Relaxed crystal structures

MgSi4C3N2 (I-4m2), relaxed in r2SCAN+rVV10:
{"group": "I-4m2", "cell": {"a": 3.048, "c": 22.34}, "sites": [["Mg", "2a", 0, 0, 0], ["N", "4f", 0, 0.5, 0.0609], ["Si", "4e", 0, 0, 0.6034], ["C", "4f", 0, 0.5, 0.8481], ["Si", "4e", 0, 0, 0.201], ["C", "2c", 0, 0.5, 0.25]]}

MgSi4C4O (P3m1), relaxed in r2SCAN+rVV10:
{"group": "P3m1", "cell": {"a": 3.068, "c": 12.541}, "sites": [["Mg", "1a", 0, 0, 0], ["C", "1b", "1/3", "2/3", 0.1288], ["Si", "1c", "2/3", "1/3", 0.182], ["C", "1c", "2/3", "1/3", 0.3333], ["Si", "1a", 0, 0, 0.3825], ["C", "1a", 0, 0, 0.5338], ["Si", "1b", "1/3", "2/3", 0.583], ["C", "1b", "1/3", "2/3", 0.7347], ["Si", "1c", "2/3", "1/3", 0.7827], ["O", "1c", "2/3", "1/3", 0.9154]]}

MgSi4C4O (P3m1), relaxed in r2SCAN+rVV10:
{"group": "P3m1", "cell": {"a": 3.066, "c": 24.995}, "sites": [["Mg", "1a", 0, 0, 0], ["O", "1b", "1/3", "2/3", 0.0487], ["Mg", "1c", "2/3", "1/3", 0.0963], ["C", "1a", 0, 0, 0.1601], ["Si", "1b", "1/3", "2/3", 0.1871], ["C", "1b", "1/3", "2/3", 0.2627], ["Si", "1c", "2/3", "1/3", 0.2876], ["C", "1c", "2/3", "1/3", 0.3633], ["Si", "1a", 0, 0, 0.3882], ["C", "1a", 0, 0, 0.4639], ["Si", "1b", "1/3", "2/3", 0.4889], ["C", "1b", "1/3", "2/3", 0.5645], ["Si", "1c", "2/3", "1/3", 0.5895], ["C", "1c", "2/3", "1/3", 0.6651], ["Si", "1a", 0, 0, 0.6901], ["C", "1a", 0, 0, 0.7657], ["Si", "1b", "1/3", "2/3", 0.7907], ["C", "1b", "1/3", "2/3", 0.8665], ["Si", "1c", "2/3", "1/3", 0.8909], ["O", "1c", "2/3", "1/3", 0.9572]]}

MgSi4C4O (P3m1), relaxed in PBEsol:
{"group": "P3m1", "cell": {"a": 3.071, "c": 25.042}, "sites": [["Mg", "1a", 0, 0, 0], ["O", "1b", "1/3", "2/3", 0.0489], ["Mg", "1c", "2/3", "1/3", 0.0966], ["C", "1a", 0, 0, 0.1605], ["Si", "1b", "1/3", "2/3", 0.1875], ["C", "1b", "1/3", "2/3", 0.263], ["Si", "1c", "2/3", "1/3", 0.288], ["C", "1c", "2/3", "1/3", 0.3636], ["Si", "1a", 0, 0, 0.3885], ["C", "1a", 0, 0, 0.4641], ["Si", "1b", "1/3", "2/3", 0.489], ["C", "1b", "1/3", "2/3", 0.5646], ["Si", "1c", "2/3", "1/3", 0.5895], ["C", "1c", "2/3", "1/3", 0.6651], ["Si", "1a", 0, 0, 0.6901], ["C", "1a", 0, 0, 0.7656], ["Si", "1b", "1/3", "2/3", 0.7906], ["C", "1b", "1/3", "2/3", 0.8663], ["Si", "1c", "2/3", "1/3", 0.8907], ["O", "1c", "2/3", "1/3", 0.9572]]}

MgSi4C4O (R3m), relaxed in r2SCAN+rVV10:
{"group": "R3m", "cell": {"a": 3.068, "c": 37.618}, "sites": [["Mg", "3a", 0, 0, 0], ["C", "3a", 0, 0, 0.3765], ["Si", "3a", 0, 0, 0.7275], ["C", "3a", 0, 0, 0.778], ["Si", "3a", 0, 0, 0.1278], ["C", "3a", 0, 0, 0.1784], ["Si", "3a", 0, 0, 0.8613], ["C", "3a", 0, 0, 0.912], ["Si", "3a", 0, 0, 0.5946], ["O", "3a", 0, 0, 0.6388]]}

MgCN2 (I-42d), relaxed in r2SCAN+rVV10:
{"group": "I-42d", "cell": {"a": 4.464, "c": 6.088}, "sites": [["Mg", "4a", 0, 0, 0], ["C", "4b", 0, 0, 0.5], ["N", "8d", 0.3512, 0.25, 0.125]]}

MgSi4C4O (R3m), relaxed in HSEsol:
{"group": "R3m", "cell": {"a": 3.056, "c": 37.458}, "sites": [["Mg", "3a", 0, 0, 0], ["C", "3a", 0, 0, 0.3766], ["Si", "3a", 0, 0, 0.7276], ["C", "3a", 0, 0, 0.7781], ["Si", "3a", 0, 0, 0.1278], ["C", "3a", 0, 0, 0.1785], ["Si", "3a", 0, 0, 0.8614], ["C", "3a", 0, 0, 0.912], ["Si", "3a", 0, 0, 0.5946], ["O", "3a", 0, 0, 0.6388]]}

MgSi4C4O (P3m1), relaxed in r2SCAN+rVV10:
{"group": "P3m1", "cell": {"a": 3.064, "c": 37.466}, "sites": [["Mg", "1a", 0, 0, 0], ["O", "1b", "1/3", "2/3", 0.0326], ["Mg", "1c", "2/3", "1/3", 0.0641], ["O", "1a", 0, 0, 0.0965], ["Mg", "1b", "1/3", "2/3", 0.1282], ["C", "1c", "2/3", "1/3", 0.1707], ["Si", "1a", 0, 0, 0.1888], ["C", "1a", 0, 0, 0.2392], ["Si", "1b", "1/3", "2/3", 0.2558], ["C", "1b", "1/3", "2/3", 0.3063], ["Si", "1c", "2/3", "1/3", 0.3231], ["C", "1c", "2/3", "1/3", 0.3737], ["Si", "1b", "1/3", "2/3", 0.3903], ["C", "1b", "1/3", "2/3", 0.4407], ["Si", "1a", 0, 0, 0.4574], ["C", "1a", 0, 0, 0.5078], ["Si", "1c", "2/3", "1/3", 0.5246], ["C", "1c", "2/3", "1/3", 0.5752], ["Si", "1a", 0, 0, 0.5918], ["C", "1a", 0, 0, 0.6423], ["Si", "1b", "1/3", "2/3", 0.659], ["C", "1b", "1/3", "2/3", 0.7094], ["Si", "1c", "2/3", "1/3", 0.7262], ["C", "1c", "2/3", "1/3", 0.7768], ["Si", "1b", "1/3", "2/3", 0.7934], ["C", "1b", "1/3", "2/3", 0.8438], ["Si", "1a", 0, 0, 0.8605], ["C", "1a", 0, 0, 0.9111], ["Si", "1c", "2/3", "1/3", 0.9274], ["O", "1c", "2/3", "1/3", 0.9715]]}

MgSi4C4O (P-3m1), relaxed in r2SCAN+rVV10:
{"group": "P-3m1", "cell": {"a": 3.068, "c": 25.069}, "sites": [["Mg", "1a", 0, 0, 0], ["C", "2d", "1/3", "2/3", 0.0631], ["Si", "2d", "1/3", "2/3", 0.9096], ["C", "2d", "1/3", "2/3", 0.8343], ["Si", "2d", "1/3", "2/3", 0.1907], ["C", "2d", "1/3", "2/3", 0.2658], ["Si", "2c", 0, 0, 0.291], ["C", "2c", 0, 0, 0.3663], ["Si", "2d", "1/3", "2/3", 0.6091], ["O", "2d", "1/3", "2/3", 0.5433], ["Mg", "1b", 0, 0, 0.5]]}

Mg2Al2Si6C7O3 (P-3m1), relaxed in r2SCAN+rVV10:
{"group": "P-3m1", "cell": {"a": 3.079, "c": 25.044}, "sites": [["C", "1a", 0, 0, 0], ["Al", "2d", "1/3", "2/3", 0.0405], ["C", "2d", "1/3", "2/3", 0.1182], ["Si", "2c", 0, 0, 0.1428], ["C", "2c", 0, 0, 0.2181], ["Si", "2d", "1/3", "2/3", 0.7568], ["C", "2d", "1/3", "2/3", 0.6814], ["Si", "2d", "1/3", "2/3", 0.3431], ["O", "2d", "1/3", "2/3", 0.4089], ["Mg", "2d", "1/3", "2/3", 0.548], ["O", "1b", 0, 0, 0.5]]}
